Relaxed structures from a DFT study of these cases:
- (benzene)(1,3-cyclohexadiene)ruthenium adsorbed on a full inhibitor layer of acetic acid (bound by AcOH → C2H3O2* + ½ H2; 5.6 per nm²) on bare TiN(100)
- the reaction [C2H3O2]* + Ru(C6H6)(chd) → [C2H3O2]Ru(C6H6)* + chd (Ru(C6H6)(chd) = (benzene)(1,3-cyclohexadiene)ruthenium) at a full inhibitor layer of acetic acid (bound by AcOH → C2H3O2* + ½ H2; 5.6 per nm²) on bare TiN(100)
- the reaction Ru(C6H6)(chd) → Ru(chd)* + C6H6* (Ru(C6H6)(chd) = (benzene)(1,3-cyclohexadiene)ruthenium) at a full inhibitor layer of acetic acid (bound by AcOH → C2H3O2* + ½ H2; 5.6 per nm²) on bare TiN(100)
- (benzene)(1,3-cyclohexadiene)ruthenium adsorbed on a full inhibitor layer of acetic acid (bound by AcOH → C2H3O2* + ½ H2; 5.6 per nm²), less one molecule per cell, on bare TiN(100)
- the reaction Ru(C6H6)(chd) → Ru(chd)* + C6H6* (Ru(C6H6)(chd) = (benzene)(1,3-cyclohexadiene)ruthenium) at a full inhibitor layer of acetic acid (bound by AcOH → C2H3O2* + ½ H2; 5.6 per nm²), less one molecule per cell, on bare TiN(100)
- the reaction [C2H3O2]* + Ru(C6H6)(chd) → [C2H3O2]Ru(C6H6)* + chd (Ru(C6H6)(chd) = (benzene)(1,3-cyclohexadiene)ruthenium) at a full inhibitor layer of acetic acid (bound by AcOH → C2H3O2* + ½ H2; 5.6 per nm²), less one molecule per cell, on bare TiN(100)

They can include metastable forms and reference structures, such as a clean host or a free molecule. Learned potentials proposed many of the starting structures, and made any amorphous part.

A slab (C32H44N80O20RuTi80, net moment 0.4 μB), relaxed in r2SCAN+rVV10 with the first 80 atoms held:
257
Lattice="13.3585 0 0 0 13.3585 0 0 0 30" pbc="T T F"
N 0 0 6
N 6.679 0 6
Ti 4.676 0.668 6
Ti 11.355 0.668 6
N 2.672 1.336 6
N 9.351 1.336 6
Ti 0.668 2.004 6
Ti 7.347 2.004 6
N 5.343 2.672 6
N 12.023 2.672 6
Ti 3.34 3.34 6
Ti 10.019 3.34 6
N 1.336 4.008 6
N 8.015 4.008 6
Ti 6.011 4.676 6
Ti 12.691 4.676 6
N 4.008 5.343 6
N 10.687 5.343 6
Ti 2.004 6.011 6
Ti 8.683 6.011 6
N 0 6.679 6
N 6.679 6.679 6
Ti 4.676 7.347 6
Ti 11.355 7.347 6
N 2.672 8.015 6
N 9.351 8.015 6
Ti 0.668 8.683 6
Ti 7.347 8.683 6
N 5.343 9.351 6
N 12.023 9.351 6
Ti 3.34 10.019 6
Ti 10.019 10.019 6
N 1.336 10.687 6
N 8.015 10.687 6
Ti 6.011 11.355 6
Ti 12.691 11.355 6
N 4.008 12.023 6
N 10.687 12.023 6
Ti 2.004 12.691 6
Ti 8.683 12.691 6
Ti 0 0 8.112
Ti 6.679 0 8.112
N 4.676 0.668 8.112
N 11.355 0.668 8.112
Ti 2.672 1.336 8.112
Ti 9.351 1.336 8.112
N 0.668 2.004 8.112
N 7.347 2.004 8.112
Ti 5.343 2.672 8.112
Ti 12.023 2.672 8.112
N 3.34 3.34 8.112
N 10.019 3.34 8.112
Ti 1.336 4.008 8.112
Ti 8.015 4.008 8.112
N 6.011 4.676 8.112
N 12.691 4.676 8.112
Ti 4.008 5.343 8.112
Ti 10.687 5.343 8.112
N 2.004 6.011 8.112
N 8.683 6.011 8.112
Ti 0 6.679 8.112
Ti 6.679 6.679 8.112
N 4.676 7.347 8.112
N 11.355 7.347 8.112
Ti 2.672 8.015 8.112
Ti 9.351 8.015 8.112
N 0.668 8.683 8.112
N 7.347 8.683 8.112
Ti 5.343 9.351 8.112
Ti 12.023 9.351 8.112
N 3.34 10.019 8.112
N 10.019 10.019 8.112
Ti 1.336 10.687 8.112
Ti 8.015 10.687 8.112
N 6.011 11.355 8.112
N 12.691 11.355 8.112
Ti 4.008 12.023 8.112
Ti 10.687 12.023 8.112
N 2.004 12.691 8.112
N 8.683 12.691 8.112
N 0.004 -0.001 10.242
Ti 4.678 0.673 10.227
Ti 11.352 0.663 10.221
Ti 0.664 2.009 10.223
Ti 7.358 1.996 10.218
Ti 3.342 3.346 10.23
Ti 10.027 3.339 10.222
N 8.017 4.003 10.243
Ti 6.008 4.677 10.208
Ti 12.692 4.674 10.243
Ti 2.001 6.017 10.246
Ti 8.683 6.006 10.216
N 6.673 6.681 10.248
Ti 11.366 7.341 10.227
Ti 4.662 7.36 10.226
Ti 0.666 8.689 10.232
Ti 7.34 8.679 10.224
Ti 10.011 10.007 10.217
Ti 6.006 11.353 10.218
Ti 12.69 11.351 10.22
Ti 2.02 12.697 10.224
Ti 8.683 12.683 10.23
N 6.682 13.356 10.249
N 2.675 1.344 10.253
N 9.356 1.33 10.255
N 5.349 2.673 10.256
N 12.023 2.671 10.258
N 1.337 4.01 10.262
N 10.69 5.343 10.26
N 4.004 5.351 10.255
N 0.003 6.679 10.263
N 2.664 8.024 10.268
N 9.35 8.006 10.252
N 12.019 9.349 10.253
N 5.339 9.354 10.261
Ti 3.338 10.025 10.261
N 1.339 10.694 10.259
N 8.012 10.682 10.252
N 4.011 12.026 10.264
N 10.684 12.016 10.254
N 6.014 4.676 12.236
N 6.015 11.354 12.247
Ti 0.007 0.002 12.322
N 11.366 0.632 12.286
N 4.675 0.708 12.29
N 0.647 1.989 12.285
N 7.371 1.976 12.277
N 3.373 3.357 12.307
N 10.011 3.355 12.285
Ti 8.02 4.007 12.335
N 2.02 6.001 12.328
N 8.652 5.992 12.275
Ti 6.666 6.676 12.346
N 4.656 7.38 12.296
N 11.373 7.355 12.303
N 7.352 8.646 12.284
N 0.641 8.721 12.296
N 9.986 9.99 12.27
Ti 1.337 10.721 12.348
N 12.689 11.352 12.254
N 2.036 12.71 12.3
Ti 2.687 1.349 12.36
Ti 9.364 1.317 12.367
Ti 5.362 2.687 12.363
Ti 12.01 2.669 12.372
Ti 1.337 3.991 12.373
N 12.687 4.672 12.371
Ti 10.694 5.346 12.374
Ti 4.01 5.358 12.355
Ti 13.356 6.684 12.374
Ti 9.347 7.988 12.358
Ti 2.649 8.055 12.373
Ti 5.336 9.358 12.379
Ti 12.024 9.353 12.361
N 3.338 10.04 12.421
Ti 8.007 10.67 12.359
Ti 4.02 12.034 12.389
Ti 10.684 12.003 12.361
N 8.684 12.678 12.355
Ti 6.696 13.353 12.353
O 7.768 3.812 14.347
O 0.111 13.045 14.327
O 9.703 1.457 14.389
O 2.523 1.619 14.389
O 11.712 2.468 14.386
O 5.77 2.788 14.414
O 1.48 3.609 14.394
O 4.362 5.492 14.38
O 10.408 5.617 14.389
O 6.372 6.497 14.382
O 0.336 6.76 14.415
O 9.387 7.619 14.389
O 5.723 9.45 14.405
O 11.752 9.6 14.376
O 7.744 10.432 14.372
O 10.731 11.599 14.385
O 4.353 12.317 14.424
O 6.394 13.25 14.351
O 2.212 7.993 14.469
O 1.072 11.025 14.528
C 6.861 3.156 14.937
C 9.722 6.526 14.939
C 1.434 7.068 14.941
C 11.048 10.5 14.925
C 5.324 12.933 14.949
C 10.728 1.922 14.964
C 1.98 2.601 14.971
C 5.386 5.954 14.958
C 6.804 9.812 14.951
C 0.408 12.03 14.994
H 2.166 5.274 15.621
Ru 2.188 9.727 15.972
C 1.934 6.24 16.07
H 8.124 6.178 16.226
H 9.747 9.46 16.168
H 4.762 1.027 16.327
H 7.643 1.781 16.294
H 12.293 4.834 16.304
C 9.206 6.278 16.324
H 12.018 7.317 16.329
C 10.534 10.204 16.3
C 5.215 0.032 16.372
C 7.159 2.76 16.354
H 7.701 8.585 16.383
C 7.031 9.448 16.389
C 13.252 12.028 16.399
H 12.227 12.397 16.372
C 10.785 1.84 16.462
C 1.958 2.588 16.474
C 5.469 5.82 16.454
H 2.83 6.665 16.501
H 4.644 10.695 16.554
H 6.286 5.141 16.699
H 9.632 5.372 16.746
H 6.202 0.121 16.817
H 10.129 1.054 16.832
H 1.957 1.564 16.844
H 11.813 1.676 16.783
H 2.87 3.076 16.829
H 7.865 3.457 16.803
H 1.16 6.077 16.816
H 10.118 11.092 16.769
H 10.458 2.801 16.868
H 1.105 3.149 16.852
H 4.547 5.429 16.873
H 5.72 6.782 16.9
H 6.109 9.173 16.889
H 11.314 9.757 16.913
H 7.53 10.26 16.917
H 13.318 11.049 16.868
H 6.256 2.669 16.952
H 9.418 7.126 16.975
H 2.728 12.285 16.998
H 0.477 12.735 16.989
H 4.58 12.752 16.972
H 4.208 8.22 17.149
C 3.757 10.378 17.084
C 12.241 5.342 17.264
C 12.181 6.801 17.27
C 3.506 9.007 17.388
C 2.653 11.269 17.37
C 2.172 8.772 17.885
H 1.84 7.746 17.979
H 12.219 3.577 18.427
C 12.21 4.662 18.419
C 12.404 7.485 18.4
H 12.437 8.569 18.396
C 1.876 11.022 18.594
C 1.614 9.734 18.851
H 1.56 11.836 19.24
C 12.067 5.393 19.724
H 0.482 6.629 19.712
C 12.746 6.76 19.669
H 1.085 9.391 19.734
H 10.994 5.529 19.931
H 12.478 7.353 20.547
H 12.465 4.802 20.552

A slab (C26H36N80O20RuTi80), relaxed in r2SCAN+rVV10 with the first 80 atoms held:
243
Lattice="13.3585 0 0 0 13.3585 0 0 0 30" pbc="T T F"
N 0 0 6
N 6.679 0 6
Ti 4.676 0.668 6
Ti 11.355 0.668 6
N 2.672 1.336 6
N 9.351 1.336 6
Ti 0.668 2.004 6
Ti 7.347 2.004 6
N 5.343 2.672 6
N 12.023 2.672 6
Ti 3.34 3.34 6
Ti 10.019 3.34 6
N 1.336 4.008 6
N 8.015 4.008 6
Ti 6.011 4.676 6
Ti 12.691 4.676 6
N 4.008 5.343 6
N 10.687 5.343 6
Ti 2.004 6.011 6
Ti 8.683 6.011 6
N 0 6.679 6
N 6.679 6.679 6
Ti 4.676 7.347 6
Ti 11.355 7.347 6
N 2.672 8.015 6
N 9.351 8.015 6
Ti 0.668 8.683 6
Ti 7.347 8.683 6
N 5.343 9.351 6
N 12.023 9.351 6
Ti 3.34 10.019 6
Ti 10.019 10.019 6
N 1.336 10.687 6
N 8.015 10.687 6
Ti 6.011 11.355 6
Ti 12.691 11.355 6
N 4.008 12.023 6
N 10.687 12.023 6
Ti 2.004 12.691 6
Ti 8.683 12.691 6
Ti 0 0 8.112
Ti 6.679 0 8.112
N 4.676 0.668 8.112
N 11.355 0.668 8.112
Ti 2.672 1.336 8.112
Ti 9.351 1.336 8.112
N 0.668 2.004 8.112
N 7.347 2.004 8.112
Ti 5.343 2.672 8.112
Ti 12.023 2.672 8.112
N 3.34 3.34 8.112
N 10.019 3.34 8.112
Ti 1.336 4.008 8.112
Ti 8.015 4.008 8.112
N 6.011 4.676 8.112
N 12.691 4.676 8.112
Ti 4.008 5.343 8.112
Ti 10.687 5.343 8.112
N 2.004 6.011 8.112
N 8.683 6.011 8.112
Ti 0 6.679 8.112
Ti 6.679 6.679 8.112
N 4.676 7.347 8.112
N 11.355 7.347 8.112
Ti 2.672 8.015 8.112
Ti 9.351 8.015 8.112
N 0.668 8.683 8.112
N 7.347 8.683 8.112
Ti 5.343 9.351 8.112
Ti 12.023 9.351 8.112
N 3.34 10.019 8.112
N 10.019 10.019 8.112
Ti 1.336 10.687 8.112
Ti 8.015 10.687 8.112
N 6.011 11.355 8.112
N 12.691 11.355 8.112
Ti 4.008 12.023 8.112
Ti 10.687 12.023 8.112
N 2.004 12.691 8.112
N 8.683 12.691 8.112
N 0.005 -0.001 10.24
Ti 4.679 0.672 10.226
Ti 11.351 0.663 10.219
Ti 0.665 2.009 10.221
Ti 7.358 1.996 10.218
Ti 3.342 3.347 10.228
Ti 10.026 3.339 10.221
N 8.016 4.003 10.245
Ti 6.007 4.677 10.21
Ti 12.694 4.674 10.237
Ti 2.001 6.017 10.246
Ti 8.683 6.006 10.215
N 6.673 6.68 10.247
Ti 11.364 7.343 10.225
Ti 4.66 7.359 10.226
Ti 0.667 8.691 10.232
Ti 7.342 8.678 10.226
Ti 10.01 10.008 10.219
Ti 6.006 11.353 10.218
Ti 12.69 11.351 10.219
Ti 2.021 12.695 10.222
Ti 8.682 12.682 10.23
N 6.682 13.356 10.249
N 2.675 1.344 10.252
N 9.355 1.33 10.255
N 5.349 2.673 10.255
N 12.023 2.671 10.257
N 1.337 4.011 10.262
N 10.69 5.342 10.255
N 4.004 5.351 10.257
N 0.003 6.68 10.262
N 2.664 8.024 10.271
N 9.35 8.006 10.253
N 5.338 9.353 10.259
N 12.019 9.35 10.253
Ti 3.337 10.024 10.26
N 1.339 10.694 10.262
N 8.012 10.682 10.256
N 4.011 12.025 10.266
N 10.683 12.016 10.254
N 6.013 4.676 12.238
N 6.015 11.353 12.246
Ti 0.006 0.004 12.32
N 11.366 0.633 12.282
N 4.675 0.707 12.29
N 0.648 1.99 12.283
N 7.371 1.975 12.277
N 3.374 3.358 12.303
N 10.011 3.356 12.288
Ti 8.019 4.008 12.342
N 2.016 6 12.333
N 8.655 5.992 12.284
Ti 6.67 6.676 12.347
N 4.654 7.379 12.292
N 11.372 7.356 12.293
N 7.355 8.643 12.288
N 0.642 8.724 12.295
N 9.985 9.991 12.271
N 12.687 11.353 12.251
N 2.038 12.71 12.296
Ti 2.688 1.348 12.357
Ti 9.365 1.319 12.369
Ti 5.361 2.686 12.364
Ti 12.013 2.669 12.372
Ti 1.339 3.992 12.373
N 12.69 4.67 12.359
Ti 10.688 5.339 12.368
Ti 4.01 5.361 12.363
Ti 13.351 6.686 12.375
Ti 2.643 8.05 12.386
Ti 9.347 7.98 12.362
Ti 5.329 9.356 12.377
Ti 12.023 9.359 12.362
N 3.337 10.04 12.421
Ti 1.339 10.722 12.357
Ti 8.006 10.666 12.368
Ti 4.022 12.036 12.395
Ti 10.681 12.005 12.363
N 8.684 12.677 12.358
Ti 6.698 13.354 12.354
O 7.761 3.807 14.35
O 0.119 13.065 14.311
O 6.402 13.247 14.346
O 9.705 1.463 14.39
O 2.528 1.616 14.383
O 11.717 2.464 14.38
O 5.758 2.791 14.409
O 1.49 3.608 14.392
O 4.365 5.5 14.385
O 10.516 5.641 14.369
O 6.381 6.495 14.366
O 0.278 6.817 14.4
O 9.489 7.641 14.407
O 5.706 9.435 14.387
O 11.757 9.612 14.373
O 7.73 10.405 14.386
O 10.739 11.611 14.383
O 4.366 12.306 14.424
O 2.219 7.951 14.477
O 1.062 11.038 14.521
C 6.841 3.172 14.942
C 5.408 5.938 14.95
C 6.794 9.76 14.942
C 11.068 10.518 14.93
C 10.729 1.934 14.964
C 1.98 2.593 14.966
C 10.032 6.643 14.967
C 1.376 7.093 14.953
C 0.408 12.049 14.986
C 5.343 12.912 14.953
H 2.003 5.283 15.691
Ru 2.179 9.735 15.971
C 1.771 6.259 16.123
H 9.726 9.573 16.197
H 7.684 8.427 16.269
C 7.025 9.296 16.35
C 10.578 10.243 16.317
H 4.662 0.887 16.407
H 7.679 1.89 16.357
C 7.107 2.821 16.376
C 5.508 5.779 16.44
C 13.258 12.065 16.388
H 12.245 12.465 16.365
C 5.254 13.325 16.391
C 10.769 1.886 16.464
C 1.933 2.564 16.468
C 10.163 6.64 16.463
H 2.643 6.647 16.632
H 6.55 5.754 16.75
H 11.188 6.938 16.699
H 4.652 10.576 16.668
H 6.244 0.176 16.782
H 10.161 1.064 16.838
H 2.011 1.542 16.834
H 11.797 1.803 16.81
H 10.357 2.825 16.842
H 1.022 3.042 16.825
H 2.785 3.136 16.849
H 7.724 3.585 16.844
H 4.977 4.886 16.764
H 10.015 5.63 16.843
H 0.929 6.123 16.801
H 6.099 8.988 16.826
H 10.246 11.154 16.809
H 6.189 2.661 16.935
H 5.037 6.641 16.914
H 9.477 7.338 16.936
H 11.339 9.727 16.901
H 7.53 10.061 16.937
H 13.309 11.088 16.859
H 2.792 12.284 16.97
H 4.746 12.59 17.003
H 0.507 12.756 16.972
C 3.715 10.324 17.146
H 4.047 8.153 17.326
C 2.644 11.282 17.361
C 3.367 8.981 17.47
C 1.988 8.847 17.897
H 1.595 7.843 18.003
C 1.832 11.114 18.579
C 1.471 9.853 18.844
H 1.575 11.957 19.214
H 0.905 9.557 19.721

A slab (C30H41N80O18RuTi80), relaxed in r2SCAN+rVV10 with the first 80 atoms held:
250
Lattice="13.3585 0 0 0 13.3585 0 0 0 27.5" pbc="T T F"
N 0 0 6
N 6.679 0 6
Ti 4.676 0.668 6
Ti 11.355 0.668 6
N 2.672 1.336 6
N 9.351 1.336 6
Ti 0.668 2.004 6
Ti 7.347 2.004 6
N 5.343 2.672 6
N 12.023 2.672 6
Ti 3.34 3.34 6
Ti 10.019 3.34 6
N 1.336 4.008 6
N 8.015 4.008 6
Ti 6.011 4.676 6
Ti 12.691 4.676 6
N 4.008 5.343 6
N 10.687 5.343 6
Ti 2.004 6.011 6
Ti 8.683 6.011 6
N 0 6.679 6
N 6.679 6.679 6
Ti 4.676 7.347 6
Ti 11.355 7.347 6
N 2.672 8.015 6
N 9.351 8.015 6
Ti 0.668 8.683 6
Ti 7.347 8.683 6
N 5.343 9.351 6
N 12.023 9.351 6
Ti 3.34 10.019 6
Ti 10.019 10.019 6
N 1.336 10.687 6
N 8.015 10.687 6
Ti 6.011 11.355 6
Ti 12.691 11.355 6
N 4.008 12.023 6
N 10.687 12.023 6
Ti 2.004 12.691 6
Ti 8.683 12.691 6
Ti 0 0 8.112
Ti 6.679 0 8.112
N 4.676 0.668 8.112
N 11.355 0.668 8.112
Ti 2.672 1.336 8.112
Ti 9.351 1.336 8.112
N 0.668 2.004 8.112
N 7.347 2.004 8.112
Ti 5.343 2.672 8.112
Ti 12.023 2.672 8.112
N 3.34 3.34 8.112
N 10.019 3.34 8.112
Ti 1.336 4.008 8.112
Ti 8.015 4.008 8.112
N 6.011 4.676 8.112
N 12.691 4.676 8.112
Ti 4.008 5.343 8.112
Ti 10.687 5.343 8.112
N 2.004 6.011 8.112
N 8.683 6.011 8.112
Ti 0 6.679 8.112
Ti 6.679 6.679 8.112
N 4.676 7.347 8.112
N 11.355 7.347 8.112
Ti 2.672 8.015 8.112
Ti 9.351 8.015 8.112
N 0.668 8.683 8.112
N 7.347 8.683 8.112
Ti 5.343 9.351 8.112
Ti 12.023 9.351 8.112
N 3.34 10.019 8.112
N 10.019 10.019 8.112
Ti 1.336 10.687 8.112
Ti 8.015 10.687 8.112
N 6.011 11.355 8.112
N 12.691 11.355 8.112
Ti 4.008 12.023 8.112
Ti 10.687 12.023 8.112
N 2.004 12.691 8.112
N 8.683 12.691 8.112
Ti 11.363 0.646 10.247
Ti 4.673 0.671 10.223
N 9.356 1.331 10.25
Ti 0.673 2 10.229
Ti 7.345 1.998 10.222
N 5.343 2.672 10.246
Ti 3.339 3.348 10.222
Ti 10.014 3.353 10.235
N 8.013 4.003 10.25
Ti 6.013 4.678 10.208
Ti 12.695 4.684 10.246
Ti 2 6.01 10.225
Ti 8.68 6.004 10.224
Ti 11.359 7.338 10.222
Ti 4.664 7.358 10.222
Ti 0.67 8.685 10.223
Ti 7.346 8.68 10.224
N 12.022 9.349 10.249
Ti 3.344 10.027 10.235
Ti 10.016 10.016 10.223
Ti 6.013 11.357 10.217
Ti 12.692 11.359 10.221
Ti 2.007 12.699 10.227
Ti 8.683 12.675 10.239
N 0.003 0 10.263
N 6.682 -0.001 10.252
N 2.674 1.343 10.255
N 12.021 2.669 10.252
N 1.333 4.007 10.26
N 4.006 5.349 10.251
N 10.688 5.343 10.257
N 0.003 6.681 10.26
N 6.674 6.681 10.252
N 2.668 8.02 10.259
N 9.351 8.009 10.254
N 5.343 9.354 10.256
N 1.341 10.691 10.253
N 8.014 10.681 10.254
N 4.009 12.027 10.259
N 10.686 12.016 10.264
N 6.003 4.68 12.233
N 6.014 11.358 12.247
N 4.671 0.705 12.288
Ti 9.363 1.319 12.261
N 0.646 1.991 12.304
N 7.363 1.978 12.3
Ti 5.351 2.673 12.346
Ti 12.013 2.668 12.262
N 10.011 3.34 12.345
N 3.364 3.361 12.292
Ti 8 3.995 12.349
N 2.016 5.99 12.289
N 8.65 5.994 12.294
N 4.657 7.38 12.283
N 11.378 7.358 12.284
N 7.355 8.649 12.287
N 0.659 8.713 12.29
Ti 12.031 9.345 12.349
N 9.991 9.987 12.279
N 12.693 11.352 12.253
N 2.042 12.712 12.285
N 11.357 0.659 12.392
Ti 2.673 1.364 12.364
Ti 1.337 4.004 12.372
N 12.689 4.67 12.38
Ti 4.012 5.346 12.354
Ti 10.685 5.351 12.365
Ti 0.007 6.675 12.378
Ti 6.669 6.673 12.356
Ti 2.661 8.031 12.373
Ti 9.342 7.999 12.36
Ti 5.341 9.36 12.366
N 3.346 10.03 12.362
Ti 1.348 10.694 12.358
Ti 8.012 10.675 12.364
Ti 4.021 12.047 12.371
Ti 10.688 12.001 12.383
N 8.685 12.682 12.372
Ti -0.001 13.348 12.38
Ti 6.687 13.357 12.357
O 2.582 1.709 14.409
O 5.609 2.859 14.386
O 1.529 3.699 14.398
O 7.593 3.909 14.372
O 4.296 5.576 14.379
O 10.516 5.708 14.377
O 6.299 6.593 14.385
O 0.32 6.859 14.386
O 9.451 7.685 14.402
O 2.327 7.872 14.393
O 5.689 9.511 14.391
O 11.852 9.566 14.366
O 7.718 10.48 14.382
O 1.264 10.993 14.374
O 10.784 11.536 14.389
O 4.334 12.298 14.406
O 0.304 13.02 14.388
O 6.364 13.263 14.382
C 5.219 6.237 14.939
C 11.196 10.481 14.944
C 0.921 12.067 14.945
C 2.13 2.745 14.974
C 6.577 3.433 14.958
H 9.734 3.749 14.954
C 9.943 6.668 14.969
C 1.314 7.38 14.968
C 6.722 9.959 14.962
C 5.309 12.878 14.964
H 8.385 1.646 15.247
C 10.215 2.842 15.268
H 12.208 3.72 15.313
C 9.454 1.65 15.422
C 11.624 2.816 15.452
C 10.073 0.481 15.919
C 12.218 1.644 15.968
H 9.471 12.957 16.086
C 11.45 0.472 16.207
H 13.274 1.639 16.198
H 4.479 7.639 16.291
H 2.373 12.586 16.344
C 4.987 6.673 16.356
H 9.995 9.568 16.389
C 10.851 10.248 16.387
C 1.34 12.23 16.377
C 5.2 13.173 16.433
H 4.644 0.752 16.526
C 2.35 2.892 16.454
C 6.55 3.542 16.456
C 9.866 6.576 16.466
C 1.292 7.383 16.469
C 6.794 9.852 16.459
H 3.25 3.501 16.579
H 11.924 12.938 16.585
H 7.323 8.924 16.694
H 5.539 3.425 16.84
H 6.981 4.493 16.765
H 9.767 5.532 16.767
H 1.612 6.395 16.812
H 0.276 7.546 16.825
H 2.507 1.927 16.931
H 7.183 2.752 16.871
H 1.518 3.424 16.914
H 4.335 5.976 16.879
H 5.926 6.809 16.887
H 10.804 6.956 16.879
H 9.045 7.177 16.852
H 1.971 8.133 16.867
H 5.799 9.801 16.896
H 11.675 9.754 16.9
H 7.365 10.681 16.874
H 10.569 11.166 16.896
H 1.331 11.27 16.89
H 4.646 12.391 16.95
H 0.735 12.965 16.902
H 6.186 13.31 16.874
Ru 10.552 2.144 17.331
H 8.608 3.854 18.557
H 8.244 1.357 18.748
H 11.056 4.612 18.674
C 9.407 3.165 18.809
C 10.762 3.589 18.886
C 9.234 1.748 18.979
H 12.744 2.77 18.99
C 11.691 2.522 19.118
H 9.885 13.313 19.943
H 12.081 0.638 20.048
C 9.944 1.033 20.114
C 11.407 1.487 20.189
H 9.425 1.223 21.063
H 11.638 1.901 21.18
